Relaxed crystal structures

CsLiMgH4 (P4/nmm), relaxed in r2SCAN:
{"group": "P4/nmm", "origin": 2, "cell": {"a": 4.065, "c": 12.646}, "sites": [["Cs", "2c", 0.25, 0.25, 0.1203], ["Li", "2c", 0.25, 0.25, 0.4123], ["Mg", "2c", 0.25, 0.25, 0.6944], ["H", "2c", 0.25, 0.25, 0.5501], ["H", "2c", 0.25, 0.25, 0.8504], ["H", "4f", 0.75, 0.25, 0.3024]]}

CsLiMgH4 (I4/mmm), relaxed in r2SCAN:
{"group": "I4/mmm", "cell": {"a": 4.124, "c": 23.14}, "sites": [["Cs", "4e", 0, 0, 0.3179], ["Li", "4c", 0, 0.5, 0], ["Mg", "4e", 0, 0, 0.0908], ["H", "2a", 0, 0, 0], ["H", "2b", 0, 0, 0.5], ["H", "8g", 0, 0.5, 0.0877], ["H", "4e", 0, 0, 0.1732]]}

CsLiMgH4 (R3m), relaxed in r2SCAN:
{"group": "R3m", "cell": {"a": 6.149, "c": 37.041}, "sites": [["Cs", "3a", 0, 0, 0.7377], ["Cs", "3a", 0, 0, 0.4577], ["Cs", "3a", 0, 0, 0.855], ["Cs", "3a", 0, 0, 0.2638], ["Mg", "3a", 0, 0, 0.0903], ["Mg", "3a", 0, 0, 0.1653], ["Mg", "3a", 0, 0, 0.5581], ["Mg", "3a", 0, 0, 0.637], ["Li", "3a", 0, 0, 0.947], ["Li", "9b", 0.1629, 0.8371, 0.0155], ["H", "3a", 0, 0, 0.9952], ["H", "9b", 0.5069, 0.4931, -0.0033], ["H", "9b", 0.1529, 0.8471, 0.0639], ["H", "9b", 0.8634, 0.1366, 0.1305], ["H", "9b", 0.1676, 0.8324, 0.1969], ["H", "9b", 0.4775, 0.5225, 0.2632]]}

CsLiMgH4 (P63), relaxed in r2SCAN:
{"group": "P6_3", "cell": {"a": 5.651, "c": 9.5}, "sites": [["Cs", "2a", 0, 0, 0.25], ["Li", "2b", "1/3", "2/3", 0.0644], ["Mg", "2b", "1/3", "2/3", 0.4551], ["H", "6c", 0.6191, 0.0019, 1.0109], ["H", "2b", "1/3", "2/3", 0.2608]]}

CsLiMgH4 (P-6), relaxed in r2SCAN:
{"group": "P-6", "cell": {"a": 8.149, "c": 6.352}, "sites": [["Cs", "3k", 0.3179, 0.3144, 0.5], ["Mg", "3j", 0.196, 0.9879, 0], ["Li", "3j", 0.5535, 0.0843, 0], ["H", "2g", 0, 0, 0.1936], ["H", "3j", 0.2772, 0.2682, 0], ["H", "6l", 0.3615, 0.9985, 0.2153], ["H", "1e", "2/3", "1/3", 0]]}

CsLiMgH4 (P21/m), relaxed in r2SCAN:
{"group": "P2_1/m", "cell": {"a": 8.177, "b": 12.639, "c": 8.183, "beta": 120.26}, "sites": [["Cs", "2a", 0, 0, 0], ["Cs", "4f", 0.346, 0, 0.6584], ["Mg", "2e", 0.8685, 0.25, 0.6603], ["Mg", "2e", 0.6839, 0.25, 0.8781], ["Mg", "2e", 0.4656, 0.25, 0.4758], ["Li", "2e", 0.2271, 0.25, 0.7585], ["Li", "2e", 0.5905, 0.25, 0.1405], ["Li", "2e", 0.2049, 0.25, 0.1182], ["H", "4f", 0.6719, 0.1528, 0.6709], ["H", "2e", 0.9501, 0.25, 0.9407], ["H", "2e", 0.4027, 0.25, 0.6788], ["H", "2e", 0.6636, 0.25, 0.3941], ["H", "4f", 0.0341, 0.1416, 0.6721], ["H", "4f", 0.6735, 0.1416, 0.0327], ["H", "4f", 0.31, 0.1425, 0.31], ["H", "2e", 0.3415, 0.25, 0.0074]]}

CsLiMgH4 (R3m), relaxed in r2SCAN:
{"group": "R3m", "cell": {"a": 6.16, "c": 103.42}, "sites": [["Cs", "3a", 0, 0, 0.3352], ["Cs", "3a", 0, 0, 0.6899], ["Cs", "3a", 0, 0, 0.3785], ["Cs", "3a", 0, 0, 0.7373], ["Cs", "3a", 0, 0, 0.0966], ["Cs", "3a", 0, 0, 0.7835], ["Cs", "3a", 0, 0, 0.1426], ["Cs", "3a", 0, 0, 0.5018], ["Cs", "3a", 0, 0, 0.1887], ["Cs", "3a", 0, 0, 0.5485], ["Cs", "3a", 0, 0, 0.9059], ["Mg", "3a", 0, 0, 0.0087], ["Mg", "3a", 0, 0, 0.0349], ["Mg", "3a", 0, 0, 0.0609], ["Mg", "3a", 0, 0, 0.4141], ["Mg", "3a", 0, 0, 0.4401], ["Mg", "3a", 0, 0, 0.4661], ["Mg", "3a", 0, 0, 0.8192], ["Mg", "3a", 0, 0, 0.8452], ["Mg", "3a", 0, 0, 0.8712], ["Mg", "3a", 0, 0, 0.2246], ["Mg", "3a", 0, 0, 0.2505], ["Li", "9b", 0.1517, 0.8483, 0.2735], ["Li", "3a", 0, 0, 0.9386], ["Li", "9b", 0.8381, 0.1619, 0.2955], ["Li", "3a", 0, 0, 0.6278], ["Li", "9b", 0.4962, 0.5038, 0.3157], ["H", "9b", 0.8463, 0.1537, -0.001], ["H", "9b", 0.1372, 0.8628, 0.0223], ["H", "9b", 0.8624, 0.1376, 0.0476], ["H", "9b", 0.1666, 0.8334, 0.0708], ["H", "9b", 0.4706, 0.5294, 0.094], ["H", "9b", 0.1961, 0.8039, 0.1195], ["H", "9b", 0.5, 0.5, 0.1427], ["H", "9b", 0.804, 0.196, 0.1659], ["H", "9b", 0.5294, 0.4706, 0.1913], ["H", "9b", 0.8334, 0.1666, 0.2146], ["H", "9b", 0.1362, 0.8638, 0.238], ["H", "9b", 0.8524, 0.1476, 0.2634], ["H", "9b", 0.4961, 0.5039, 0.2837], ["H", "3a", 0, 0, 0.2852], ["H", "9b", 0.1776, 0.8224, 0.3062], ["H", "3a", 0, 0, 0.9732]]}

CsLiMgH4 (R3m), relaxed in r2SCAN:
{"group": "R3m", "cell": {"a": 6.218, "c": 37.688}, "sites": [["Cs", "3a", 0, 0, 0.7374], ["Cs", "3a", 0, 0, 0.1258], ["Cs", "3a", 0, 0, 0.855], ["Cs", "3a", 0, 0, 0.2588], ["Mg", "3a", 0, 0, 0.4218], ["Mg", "3a", 0, 0, 0.4943], ["Mg", "3a", 0, 0, 0.565], ["Mg", "3a", 0, 0, 0.64], ["Li", "3a", 0, 0, 0.9504], ["Li", "9b", 0.1663, 0.8337, 0.0159], ["H", "3a", 0, 0, 0.9983], ["H", "9b", 0.5062, 0.4938, -0.003], ["H", "9b", 0.1804, 0.8196, 0.0636], ["H", "9b", 0.4706, 0.5294, 0.1282], ["H", "9b", 0.1965, 0.8035, 0.1975], ["H", "9b", 0.4777, 0.5223, 0.2665]]}

CsLiMgH4 (Cm), relaxed in r2SCAN:
{"group": "Cm", "cell": {"a": 10.84, "b": 6.249, "c": 13.106, "beta": 106.61}, "sites": [["Cs", "2a", 0.7374, 0, 0.2122], ["Cs", "2a", 0.1274, 0, 0.3843], ["Cs", "2a", 0.8577, 0, 0.5679], ["Cs", "2a", 0.261, 0, 0.7695], ["Mg", "2a", 0.4273, 0, 0.269], ["Mg", "2a", 0.4954, 0, 0.4848], ["Mg", "2a", 0.5718, 0, 0.699], ["Mg", "2a", 0.1848, 0, 0.0436], ["Li", "2a", 0.6217, 0, 0.9185], ["Li", "2a", 0.9457, 0, 0.8375], ["Li", "4b", 0.9304, 0.2579, 0.0447], ["H", "2a", 1.0026, 0, 0.9941], ["H", "2a", 0.4955, 0, 0.9953], ["H", "4b", 0.7459, 0.7459, 0.9964], ["H", "2a", 0.2407, 0, 0.1893], ["H", "4b", 0.9688, 0.2711, 0.1889], ["H", "2a", 0.5983, 0, 0.3833], ["H", "4b", 0.8926, 0.7029, 0.3809], ["H", "2a", 0.3962, 0, 0.5897], ["H", "4b", 0.0997, 0.2952, 0.5891], ["H", "2a", 0.7569, 0, 0.7862], ["H", "4b", 0.0255, 0.7277, 0.7923]]}

CsLi4MgH7 (P63mc), relaxed in r2SCAN:
{"group": "P6_3mc", "cell": {"a": 6.057, "c": 9.858}, "sites": [["Cs", "2b", "2/3", "1/3", 0.26], ["Mg", "2b", "1/3", "2/3", 0.3867], ["Li", "2a", 0, 0, 0.3292], ["Li", "6c", 0.1688, 0.8312, 0.0745], ["H", "2a", 0, 0, 0.0215], ["H", "6c", 0.5066, 0.4934, 0.0051], ["H", "6c", 0.1748, 0.8252, 0.2678]]}

CsLiMgH4 (P63mc), relaxed in r2SCAN:
{"group": "P6_3mc", "cell": {"a": 6.22, "c": 25.106}, "sites": [["Cs", "2b", "1/3", "2/3", 0.106], ["Cs", "2a", 0, 0, 0.1883], ["Cs", "2b", "1/3", "2/3", 0.2816], ["Cs", "2a", 0, 0, 0.3878], ["Mg", "2b", "2/3", "1/3", 0.1316], ["Mg", "2b", "2/3", "1/3", 0.2406], ["Mg", "2b", "2/3", "1/3", 0.3469], ["Mg", "2b", "2/3", "1/3", 0.4597], ["Li", "2b", "1/3", "2/3", 0.4236], ["Li", "6c", 0.8307, 0.1693, 0.0229], ["H", "2b", "2/3", "1/3", 0.9946], ["H", "6c", 0.1728, 0.8272, 0.9957], ["H", "6c", 0.8202, 0.1798, 0.0946], ["H", "6c", 0.5294, 0.4706, 0.1915], ["H", "6c", 0.8036, 0.1964, 0.2956], ["H", "6c", 0.5224, 0.4776, 0.3991]]}

CsLiMgH4 (R3m), relaxed in r2SCAN:
{"group": "R3m", "cell": {"a": 6.189, "c": 74.936}, "sites": [["Cs", "3a", 0, 0, 0.7003], ["Cs", "3a", 0, 0, 0.4343], ["Cs", "3a", 0, 0, 0.7958], ["Cs", "3a", 0, 0, 0.4935], ["Cs", "3a", 0, 0, 0.8615], ["Cs", "3a", 0, 0, 0.2313], ["Cs", "3a", 0, 0, 0.9261], ["Cs", "3a", 0, 0, 0.2955], ["Mg", "3a", 0, 0, 0.3833], ["Mg", "3a", 0, 0, 0.1103], ["Mg", "3a", 0, 0, 0.1468], ["Mg", "3a", 0, 0, 0.1826], ["Mg", "3a", 0, 0, 0.5433], ["Mg", "3a", 0, 0, 0.5794], ["Mg", "3a", 0, 0, 0.615], ["Mg", "3a", 0, 0, 0.6526], ["Li", "9b", 0.169, 0.831, 0.0078], ["Li", "3a", 0, 0, 0.0407], ["Li", "9b", 0.8376, 0.1624, 0.0739], ["Li", "3a", 0, 0, 0.9749], ["H", "3a", 0, 0, -0.0007], ["H", "9b", 0.5048, 0.4952, -0.0022], ["H", "9b", 0.1748, 0.8252, 0.0323], ["H", "3a", 0, 0, 0.0645], ["H", "9b", 0.4921, 0.5079, 0.0641], ["H", "9b", 0.8461, 0.1539, 0.0978], ["H", "9b", 0.1374, 0.8626, 0.1302], ["H", "9b", 0.8632, 0.1368, 0.1652], ["H", "9b", 0.1664, 0.8336, 0.1975], ["H", "9b", 0.4709, 0.5291, 0.2294], ["H", "9b", 0.1962, 0.8038, 0.2645], ["H", "9b", 0.4779, 0.5221, 0.2993]]}

CsLiMgH4 (Pm), relaxed in r2SCAN:
{"group": "Pm", "cell": {"a": 10.84, "b": 6.243, "c": 13.099, "beta": 106.02}, "sites": [["Cs", "1a", 0.7362, 0, 0.2086], ["Cs", "1b", 0.2262, 0.5, 0.2121], ["Cs", "1a", 0.1223, 0, 0.379], ["Cs", "1b", 0.6322, 0.5, 0.4157], ["Cs", "1a", 0.8537, 0, 0.57], ["Cs", "1b", 0.3579, 0.5, 0.5969], ["Cs", "1a", 0.2598, 0, 0.7755], ["Cs", "1b", 0.7475, 0.5, 0.7791], ["Mg", "1a", 0.4233, 0, 0.268], ["Mg", "1b", 0.9119, 0.5, 0.2676], ["Mg", "1a", 0.487, 0, 0.4837], ["Mg", "1b", 0.9915, 0.5, 0.4839], ["Mg", "1a", 0.5691, 0, 0.6955], ["Mg", "1b", 0.0502, 0.5, 0.6961], ["Mg", "1a", 0.6337, 0, 0.9126], ["Mg", "1b", 0.1296, 0.5, 0.9162], ["Li", "1a", 0.9418, 0, 0.8494], ["Li", "1b", 0.5519, 0.5, 0.1728], ["Li", "1a", 0.1746, 0, 0.0445], ["Li", "2c", 0.9266, 0.249, 0.0456], ["Li", "1b", 0.6771, 0.5, 0.0317], ["Li", "2c", 0.4179, 0.7568, 0.0317], ["H", "1a", 0.9936, 0, 0.9971], ["H", "1b", 0.5036, 0.5, 0.0298], ["H", "1a", 0.4965, 0, 0.9881], ["H", "1b", -0.0013, 0.5, 0.9933], ["H", "2c", 0.7404, 0.763, 0.9909], ["H", "2c", 0.2348, 0.2581, 0.9905], ["H", "1a", 0.2498, 0, 0.1877], ["H", "1b", 0.7255, 0.5, 0.1905], ["H", "2c", 0.9602, 0.2742, 0.1898], ["H", "2c", 0.4761, 0.7593, 0.1895], ["H", "1a", 0.5934, 0, 0.3832], ["H", "1b", 0.0916, 0.5, 0.3839], ["H", "2c", 0.8853, 0.7035, 0.3841], ["H", "2c", 0.3902, 0.2066, 0.383], ["H", "1a", 0.3923, 0, 0.5924], ["H", "1b", 0.8848, 0.5, 0.5893], ["H", "2c", 0.09, 0.2952, 0.5925], ["H", "2c", 0.5956, 0.7957, 0.5891], ["H", "1a", 0.7525, 0, 0.7948], ["H", "1b", 0.213, 0.5, 0.7996], ["H", "2c", 0.0098, 0.7216, 0.7978], ["H", "2c", 0.5391, 0.201, 0.7975]]}

CsLiMgH4 (P21), relaxed in r2SCAN:
{"group": "P2_1", "cell": {"a": 5.968, "b": 5.249, "c": 14.004, "beta": 94.15}, "sites": [["Cs", "2a", 0.0245, -0.0027, 0.1425], ["Cs", "2a", 0.4535, 1, 0.7382], ["Li", "2a", 0.0347, 0.7333, 0.3899], ["Li", "2a", 0.457, 0.526, 0.5628], ["Mg", "2a", 0.0898, 0.2209, 0.4098], ["Mg", "2a", 0.5001, 0.2472, 1.0001], ["H", "2a", 0.0581, 0.4587, 0.304], ["H", "2a", 0.0696, 0.9856, 0.5213], ["H", "2a", 0.183, 0.5076, 0.6405], ["H", "2a", 0.2722, 0.9502, 0.3549], ["H", "2a", 0.2761, 0.9973, 0.9473], ["H", "2a", 0.2953, 0.4972, 0.0535], ["H", "2a", 0.3905, 0.3366, 0.4568], ["H", "2a", 0.4811, 0.4971, 0.8935]]}
